Relaxed structures: amorphous As27Se68S5

A learned potential made each cell by melting and quenching, and DFT then relaxed it at 0 K.

A cell of the glass, with its volume free (As26S5Se66), relaxed in r2SCAN+rVV10:
97
Lattice="14.2237 0 0 0 14.2237 0 0 0 14.2237" pbc="T T T"
Se 5.596 1.782 0.047
As 0.397 12.382 0.005
As 11.441 7.142 0.37
Se 5.757 11.984 0.477
Se 9.511 11.164 0.617
Se 3.24 4.179 0.924
Se 3.125 0.328 1.12
Se 7.552 2.569 1.092
Se 9.172 7.427 1.203
As 6.001 9.645 1.198
As 8.799 0.512 1.415
Se 13.902 4.58 1.379
Se 13.954 10.426 1.352
Se 10.775 1.912 1.458
Se 3.694 9.286 1.844
Se 0.931 13.936 1.76
Se 1.764 5.574 2.065
As 4.216 12.706 2.227
Se 10.703 10.331 2.545
As 9.493 5.531 2.64
Se 4.407 7.211 2.676
Se 11.022 13.124 3.293
Se 12.805 4.282 3.39
Se 6.053 13.764 3.473
Se 6.215 4.771 3.648
Se 11.145 1.259 3.715
Se 11.528 6.236 3.783
Se 8.748 10.172 3.931
As 7.363 2.704 4.218
Se 13.167 12.506 4.211
Se 5.212 1.621 4.252
Se 7.897 6.27 4.309
Se 12.862 10.339 5.013
Se 2.162 11.94 5.01
As 4.01 7.373 5.095
Se 1.798 8.311 5.075
Se 5.018 9.47 5.682
As 8.74 13.754 5.834
Se 9.115 11.302 5.932
Se 9.8 3.746 6.067
As 3.54 13.613 6.153
S 1.765 0.782 6.404
S 7.737 3.03 6.467
Se 2.704 4.449 6.514
As 2.759 10.103 6.452
Se 13.035 2.854 6.646
Se 10.941 0.086 6.751
Se 13.323 5.187 6.886
Se 11.341 8.275 7.012
As 12.025 10.572 7.296
Se 8.116 6.913 7.594
Se 6.139 11.885 7.609
As 10.892 2.351 7.71
As 2.54 2.401 7.81
Se 4.843 1.67 7.89
Se 1.152 5.42 7.986
Se 7.76 13.61 8.051
As 6.434 5.28 8.208
Se 0.295 12.608 8.228
Se 3.96 12.429 8.274
Se 14.14 10.291 8.486
Se 11.24 7.607 9.265
Se 8.017 9.663 9.424
S 7.674 3.93 9.575
As 8.864 7.449 9.799
Se 12.086 0.573 10.146
Se 5.379 6.315 10.164
As 4.661 1.76 10.334
Se 3.725 9.326 10.298
Se 13.027 4.127 10.527
As 13.956 13.257 10.501
Se 0.995 1.055 10.712
Se 6.199 0.021 10.935
Se 0.398 7.371 10.906
S 2.139 10.714 11.108
Se 3.115 0.191 11.306
Se 10.392 11.883 11.311
As 6.342 4.433 11.376
Se 8.285 10.772 11.444
Se 2.171 4.336 11.537
As 12.516 2.184 11.918
As 10.024 4.956 12.022
Se 10.105 2.526 12.105
As 13.369 9.082 12.057
As 0.065 5.346 12.18
Se 11.089 8.14 12.44
As 7.255 1.505 12.504
As 3.768 9.005 12.728
Se 3.578 11.443 12.812
Se 7.854 5.367 13.023
Se 3.559 5.364 13.125
Se 6.111 8.629 13.24
As 11.475 11.188 13.367
Se 8.585 13.921 13.395
Se 12.436 13.361 13.884
S 11.205 4.964 13.967
Se 0.385 8.708 14.097

A cell of the glass, with its volume free (As28S5Se70), relaxed in r2SCAN+rVV10:
103
Lattice="14.4988 0 0 0 14.4988 0 0 0 14.4988" pbc="T T T"
Se 2.701 10.85 0.003
Se 13.512 11.966 0.036
Se 9.576 10.592 0.212
Se 4.335 12.501 0.188
Se 11.551 6.446 0.617
Se 4.013 7.656 0.59
Se 5.406 2.271 0.809
As 9.47 12.934 0.778
As 6.405 8.073 1.051
As 3.033 1.871 1.162
Se 2.108 4.341 1.403
S 2.97 9.314 1.583
Se 0.307 13.096 1.639
As 13.24 0.423 1.837
Se 9.855 7.419 1.95
Se 9.283 2.113 1.985
As 14.179 3.769 2.009
S 6.292 10.032 2.141
Se 6.223 0.969 2.588
Se 13.041 9.352 2.603
As 9.444 10.28 2.615
Se 11.098 3.357 2.831
Se 6.763 6.576 2.94
S 0.179 1.75 2.964
Se 8.617 12.558 2.99
Se 11.658 11.152 3.131
As 7.604 2.566 3.741
Se 11.83 14.342 3.756
Se 12.719 6.013 4.01
Se 4.6 6.343 3.98
As 2.882 11.861 3.959
S 4.395 4.239 4.209
As 10.346 6.363 4.202
As 5.557 9.522 4.226
As 11.956 2.002 4.717
As 13.112 8.294 4.819
Se 5.112 11.794 4.888
Se 1.924 9.947 5.083
Se 8.15 0.753 5.247
Se 2.035 13.684 5.255
Se 10.765 8.441 5.436
Se 7.665 9.499 5.442
Se 13.586 11.317 5.724
Se 1.452 6.508 5.788
Se 10.072 1.645 6.231
Se 5.611 3.719 6.202
Se 1.659 4.145 6.312
Se 6.85 5.623 6.482
As 12.003 12.847 6.628
Se 10.924 4.971 7.026
Se 13.488 0.164 7.19
Se 14.101 3.669 7.22
As 0.995 10.774 7.166
Se 4.779 7.458 7.448
Se 2.289 12.797 7.4
Se 0.199 7.362 7.54
As 6.559 10.038 7.534
Se 7.926 12.016 7.913
As 9.926 6.957 8.152
As 9.217 3.853 8.295
Se 3.342 9.172 8.512
Se 11.676 12.369 9.01
Se 7.755 8.731 9.193
Se 2.663 1.676 9.339
Se 6.179 2.586 9.319
As 6.189 6.818 9.342
Se 11.882 7.848 9.344
Se 10.643 1.992 9.443
As 1.861 7.547 9.393
Se 14.367 4.216 9.491
As 12.756 14.442 9.452
As 5.08 13.276 9.726
S 9.235 5.486 9.834
Se 3.632 4.975 9.925
Se 7.169 12.148 10.128
Se 0.627 2.161 10.405
As 7.33 1.084 10.825
As 4.248 2.797 10.823
Se 3.571 11.61 10.781
Se 0.097 12.754 10.877
Se 0.555 8.867 10.95
Se 10.987 9.283 10.99
Se 5.304 7.933 11.321
Se 11.572 2.631 11.491
Se 5.254 0.151 11.7
As 3.654 6.305 11.957
Se 13.97 7.104 12.099
Se 2.244 13.019 12.059
As 6.977 4.751 12.164
Se 9.426 8.037 12.228
Se 11.327 13.494 12.165
Se 7.774 2.564 12.7
As 13.601 13.718 12.91
Se 10.615 1.079 13.001
As 10.428 5.967 13.039
Se 2.375 1.641 13.492
Se 4.931 4.913 13.511
Se 6.255 11.605 13.533
As 1.231 4.359 13.6
Se 7.59 13.485 13.809
Se 8.28 5.545 14.042
Se 0.601 6.733 14.128
Se 13.619 3.273 14.224

A cell of the glass, with its volume free (As26S5Se66), relaxed in r2SCAN+rVV10:
97
Lattice="14.1644 0 0 0 14.1644 0 0 0 14.1644" pbc="T T T"
Se 5.405 0.549 0.041
Se 0.848 9.847 0.215
Se 4.316 8.478 0.41
As 1.817 12.039 0.435
Se 3.52 3.19 0.479
As 5.126 4.859 0.582
Se 11.265 12.161 0.603
As 12.869 13.993 0.726
Se 8.889 3.554 0.944
Se 12.529 3.624 0.925
As 0.404 4.866 0.884
Se 7.913 6.99 0.891
As 11.309 6.527 1.372
Se 13.628 6.983 1.584
Se 2.327 8.7 1.641
Se 11.241 8.98 1.692
Se 0.384 12.977 2.168
Se 7.847 13.574 2.227
As 5.562 0.091 2.415
Se 11.541 0.628 2.614
Se 0.924 2.027 2.972
Se 5.628 2.523 2.98
Se 1.175 4.366 3.14
Se 6.431 9.463 3.119
As 12.766 2.62 3.163
Se 10.474 5.791 3.578
As 9.894 9.146 3.678
Se 7.679 2.995 4.049
S 6.262 6.278 4.025
Se 10.22 11.519 4.022
S 3.339 11.251 4.128
As 4.194 9.166 4.157
As 7.92 12.258 4.293
Se 12.154 6.557 4.964
As 7.1 8.146 5.027
As 6.543 4.549 5.534
Se 1.5 7.19 5.459
Se 11.502 8.843 5.451
Se 8.414 14.136 5.697
Se 3.024 5.477 5.913
Se 14.136 11.492 5.921
Se 1.446 13.352 6.042
Se 3.186 1.97 6.212
As 3.327 11.845 6.33
As 10.673 2.865 6.357
Se 8.534 5.569 6.443
Se 5.226 9.048 6.363
Se 5.14 13.455 6.44
As 1.554 3.625 6.528
Se 12.075 0.969 6.63
Se 0.148 7.38 7.379
Se 8.57 12.609 7.502
Se 11.956 4.492 7.68
Se 8.969 2.251 7.971
S 13.868 10.965 8.042
Se 5.533 6.259 8.144
As 6.263 12.202 8.184
As 1.253 9.324 8.342
As 8.527 4.517 8.639
As 13.395 1.441 8.665
Se 11.136 8.105 8.755
As 3.483 1.852 8.907
Se 6.159 4.096 8.915
Se 7.646 8.649 8.877
Se 1.986 3.753 8.981
Se 10.951 10.358 9.241
Se 3.563 6.667 9.471
Se 2.109 14.057 9.649
Se 12.087 3.223 9.651
Se 8.6 10.543 9.855
Se 6.181 13.824 9.998
Se 12.66 13.864 10.179
Se 4.338 8.749 10.375
S 0.502 9.283 10.501
Se 10.419 6.884 10.632
As 10.454 0.49 10.691
As 6.487 7.801 10.864
Se 13.883 5.784 11.064
Se 4.182 2.474 11.358
Se 1.34 7.489 11.425
Se 4.948 12.451 11.508
S 9.635 12.743 11.636
Se 7.727 2.636 11.706
As 2.343 0.239 12.036
Se 12.117 6.781 12.259
As 2.448 3.682 12.413
Se 0.746 2.012 12.529
Se 6.627 4.556 12.525
Se 11.272 11.544 12.518
Se 6.774 9.459 12.598
Se 0.648 12.664 12.595
Se 11.111 1.705 12.703
Se 4.07 6.513 13.305
As 8.789 5.348 13.508
Se 6.218 12.56 13.457
As 8.895 1.643 13.656
Se 8.703 8.851 13.826

A cell of the glass, with its volume free (As28S5Se70), relaxed in r2SCAN+rVV10:
103
Lattice="14.5391 0 0 0 14.5391 0 0 0 14.5391" pbc="T T T"
Se 8.367 3.185 0.247
Se 3.447 6.67 0.169
As 9.927 5.049 0.321
Se 13.087 14.488 0.307
As 3.479 1.141 0.524
Se 3.056 12.065 0.554
As 12.457 10.985 0.712
As 4.547 10.174 0.969
Se 10.365 9.794 1.341
As 5.195 5.516 1.368
Se 5.931 12.107 1.491
Se 11.51 3.821 1.724
Se 2.037 7.505 1.848
As 1.737 3.898 2.008
Se 12.336 13.039 2.007
Se 1.545 1.508 2.063
As 11.92 8.084 2.093
Se 9.169 6.356 2.246
Se 13.747 9.681 2.286
Se 6.91 0.682 2.532
As 9.276 12.424 2.719
Se 4.048 3.995 2.844
Se 5.655 7.295 2.888
Se 9.149 0.354 3.031
Se 7.11 11.586 3.488
As 10.144 4.544 3.599
As 13.773 5.881 3.564
Se 0.892 12.776 3.61
As 3.475 7.467 3.85
Se 3.211 13.251 4.071
Se 0.584 3.988 4.173
Se 3.72 9.828 4.35
Se 6.015 14.444 4.592
As 11.029 9.805 4.689
S 0.063 7.574 4.854
Se 10.183 12.065 4.912
Se 11.842 5.508 5.014
As 2.586 0.605 5.401
Se 4.774 1.689 5.482
Se 14.377 11.927 5.489
Se 6.984 4.671 5.646
Se 9.178 8.566 5.629
Se 13.367 13.955 6.27
As 5.091 5.916 6.51
Se 10.805 2.473 6.702
As 1.151 6.735 6.663
S 6.079 7.934 6.667
As 4.274 9.34 6.691
Se 12.14 9.872 6.841
Se 5.568 11.359 6.848
Se 10.089 0.203 6.997
Se 8.766 5.398 6.975
Se 7.803 0.454 7.442
As 10.745 7.976 7.408
Se 2.904 13.852 7.416
Se 14.087 5.08 7.477
Se 2.765 3.002 7.82
Se 0.564 8.678 7.982
As 9.331 3.457 8.323
As 13.13 14.098 8.638
Se 5 3.341 8.715
Se 2.028 1.018 8.844
S 5.14 5.516 8.751
Se 6.141 11.252 9.189
Se 11.019 4.834 9.384
Se 8.315 12.006 9.434
Se 10.001 9.001 9.491
Se 0.507 12.942 9.549
As 0.607 4.731 9.621
Se 11.749 12.292 9.567
Se 1.984 7.958 9.73
As 8.021 14.432 9.777
Se 5.628 0.076 9.944
Se 13.97 2.614 9.948
Se 3.72 9.499 9.986
As 8.441 7.407 10.385
Se 13.729 6.338 10.745
S 2.707 11.181 11.049
Se 7.455 3.238 11.171
Se 9.912 5.673 11.27
As 13.442 12.337 11.314
Se 13.811 9.942 11.455
Se 11.598 1.011 11.611
As 5.497 1.824 11.582
As 12.718 3.152 11.928
As 1.866 2.364 12.419
As 1.474 9.841 12.448
Se 8.481 8.42 12.595
Se 0.532 6.412 12.692
Se 6.65 13.041 12.71
Se 10.44 12.648 13.032
Se 2.489 0.119 13.074
Se 6.974 4.275 13.234
Se 5.048 9.821 13.164
Se 6.327 7.841 13.351
Se 6.354 0.681 13.57
Se 14.337 2.571 13.679
As 10.891 0.351 13.84
S 3.29 3.159 14.021
Se 0.959 11.466 14.141
Se 8.358 12.299 14.129
Se 13.565 5.639 14.315
Se 12.052 7.472 14.303

A cell of the glass, with its volume free (As26S5Se66), relaxed in r2SCAN+rVV10:
97
Lattice="14.1622 0 0 0 14.1622 0 0 0 14.1622" pbc="T T T"
Se 11.842 6.276 0.136
Se 9.505 1.362 0.21
Se 0.902 9.746 0.376
As 6.861 12.52 0.874
Se 6.158 0.63 0.969
Se 7.872 4.286 1.128
As 1.147 7.577 1.332
As 2.27 1.301 1.544
S 12.339 11.759 1.477
Se 3.963 3.032 1.85
Se 10.949 8.81 1.961
Se 3.461 7.637 2.147
Se 12.414 13.838 2.187
As 9.025 2.495 2.319
Se 11.344 3.239 2.369
As 10.899 6.439 2.365
S 8.544 12.774 2.382
Se 0.581 2.714 2.545
As 2.189 4.536 2.514
Se 7.318 7.684 2.583
Se 6.648 5.474 2.78
As 2.147 12.124 2.944
Se 3.129 0.098 3.428
Se 14.109 8.143 3.356
Se 8.035 10.928 3.513
Se 13.02 6.101 3.61
Se 4.164 11.025 3.7
As 10.106 9.709 4.017
As 3.121 8.876 4.205
Se 11.707 13.748 4.492
Se 8.589 7.948 4.615
Se 3.203 4.414 4.662
Se 0.754 11.838 4.942
As 14.099 14.104 4.851
Se 9.141 4.459 5.05
Se 5.048 7.884 5.215
Se 6.256 13.613 5.27
S 7.324 3.209 5.521
Se 10.859 3.032 5.776
Se 1.798 6.037 5.756
Se 8.427 0.136 5.914
Se 4.969 1.208 6.157
Se 0.575 2.889 6.544
Se 11.093 7.01 6.639
Se 5.968 4.504 6.665
As 9.331 12.34 6.955
Se 12.645 10.297 7.09
Se 0.195 0.642 7.182
Se 13.05 8.005 7.478
Se 2.896 9.718 7.533
As 4.468 7.897 7.57
As 4.77 11.179 7.615
Se 2.817 6.1 7.834
Se 11.099 13.651 7.778
As 13.379 4.361 7.904
Se 11.223 3.261 8.077
Se 9.072 9.374 8.071
Se 3.374 12.947 8.33
Se 7.6 6.819 8.39
As 5.069 0.531 8.484
S 6.844 4.716 8.663
As 9.949 7.218 8.791
Se 7.743 12.481 8.867
Se 3.532 2.271 9.074
As 13.333 11.517 9.078
Se 0.268 3.473 9.91
As 8.139 10.405 10.033
Se 5.583 10.466 10.053
Se 9.574 0.315 10.298
Se 0.118 9.643 10.292
Se 11.371 11.775 10.524
S 7.977 1.676 10.598
Se 4.499 8.508 10.651
Se 11.419 1.697 11.02
As 2.09 10.82 11.139
Se 0.597 14.097 11.094
Se 3.093 5.676 11.17
As 3.562 2.112 11.5
Se 6.98 6.867 11.565
Se 13.736 4.75 11.72
Se 1.055 6.647 11.746
Se 10.889 8.619 11.66
Se 4.677 14.138 11.708
Se 8.987 5.594 11.953
Se 5.484 3.486 12.161
As 12.635 0.056 12.291
As 12.136 10.546 12.503
As 6.726 0.783 12.682
Se 1.285 12.503 12.7
Se 7.744 12.745 12.712
Se 2.743 9.336 12.895
As 4.099 5.099 13.319
As 9.845 7.334 13.41
Se 5.806 6.768 13.622
Se 13.432 1.716 13.854
As 11.333 2.953 14.108
Se 10.664 11.653 14.125

A cell of the glass, with its volume free (As28S5Se70), relaxed in r2SCAN+rVV10:
103
Lattice="14.4892 0 0 0 14.4892 0 0 0 14.4892" pbc="T T T"
Se 13.542 5.939 0.243
Se 3.747 12.445 0.198
As 13.73 8.345 0.355
Se 2.667 5.305 0.521
Se 0.079 11.521 0.496
Se 9.839 4.284 0.598
Se 11.361 8.835 0.598
Se 6.452 2.514 0.83
Se 7.427 9.13 0.921
S 7.185 13.43 1.353
Se 3.004 0.831 1.474
Se 10.47 12.096 1.513
As 14.321 1.397 1.662
Se 8.532 5.862 1.716
As 0.684 5.413 1.908
Se 11.926 1.73 2.011
As 9.104 13.992 2.367
As 3.378 2.912 2.724
Se 11.234 8.271 2.882
Se 0.879 7.525 3.071
Se 5.124 11.313 3.163
Se 14.194 14.01 3.193
Se 4.496 7.828 3.266
As 7.469 10.977 3.73
Se 8.344 2.302 3.868
Se 12.698 9.736 3.936
Se 1.925 10.481 3.915
Se 4.934 1.858 4.194
Se 1.378 2.944 4.153
As 1.885 14.001 4.181
Se 11.927 2.258 4.331
As 6.44 3.731 4.307
As 10.16 3.904 4.274
Se 11.103 11.512 4.395
Se 8.127 13.149 4.503
Se 3.983 6.083 4.726
As 4.149 9.748 4.724
Se 7.961 6.579 5.004
As 1.576 6.373 5.067
As 1.544 12.077 5.713
Se 1.598 1.306 5.81
Se 8.817 8.581 5.943
Se 6.982 10.081 5.908
Se 13.027 6.221 6.002
Se 12.469 12.692 5.978
As 10.692 14.298 6.37
Se 1.705 8.321 6.522
Se 3.814 12.367 6.485
Se 6.411 3.737 6.733
Se 10.157 3.935 6.664
As 8.161 5.337 7.086
Se 11.12 7.056 7.068
Se 13.877 4.751 7.644
Se 9.347 12.74 7.723
Se 6.611 14.199 7.798
Se 11.594 9.28 7.86
Se 4.376 0.683 7.986
Se 11.698 1.125 8.086
Se 5.755 6.999 8.096
S 2.107 7.05 8.306
Se 1.144 13.759 8.655
As 3.206 12.493 8.86
As 3.604 4.117 9.009
As 14.459 6.654 8.991
Se 5.481 9.136 9.023
As 7.659 10.239 9.116
S 1.997 10.528 9.053
As 0.052 11.67 9.3
Se 12.249 14.02 9.737
Se 4.625 2.089 9.887
Se 1.471 3.426 10.006
As 10.14 12.873 9.995
Se 9.887 4.934 10.122
Se 11.137 9.073 10.136
Se 7.562 4.191 10.193
As 6.635 14.021 10.187
As 6.333 6.294 10.419
Se 8.823 8.559 10.422
Se 8.843 0.27 10.701
Se 6.453 11.663 10.712
Se 11.016 3.047 10.799
Se 0.583 5.379 10.939
Se 4.195 5.347 10.986
Se 0.281 12.364 11.619
S 13.818 8.882 12.639
Se 14.023 2.424 12.811
S 4.828 9.506 12.811
Se 4.026 13.881 12.844
Se 11.991 3.573 12.966
As 13.255 11.107 12.986
Se 6.959 10.33 13.444
As 3.072 1.512 13.633
Se 4.929 3.044 13.573
Se 6.045 6.181 13.617
Se 2.5 7.167 13.578
Se 9.574 11.935 13.73
As 7.91 13.693 13.715
As 8.284 2.834 13.812
Se 13.823 0.376 13.966
Se 9.641 0.84 14.181
As 8.178 7.173 14.215
Se 2.228 10.759 14.212
As 4.599 8.01 14.443
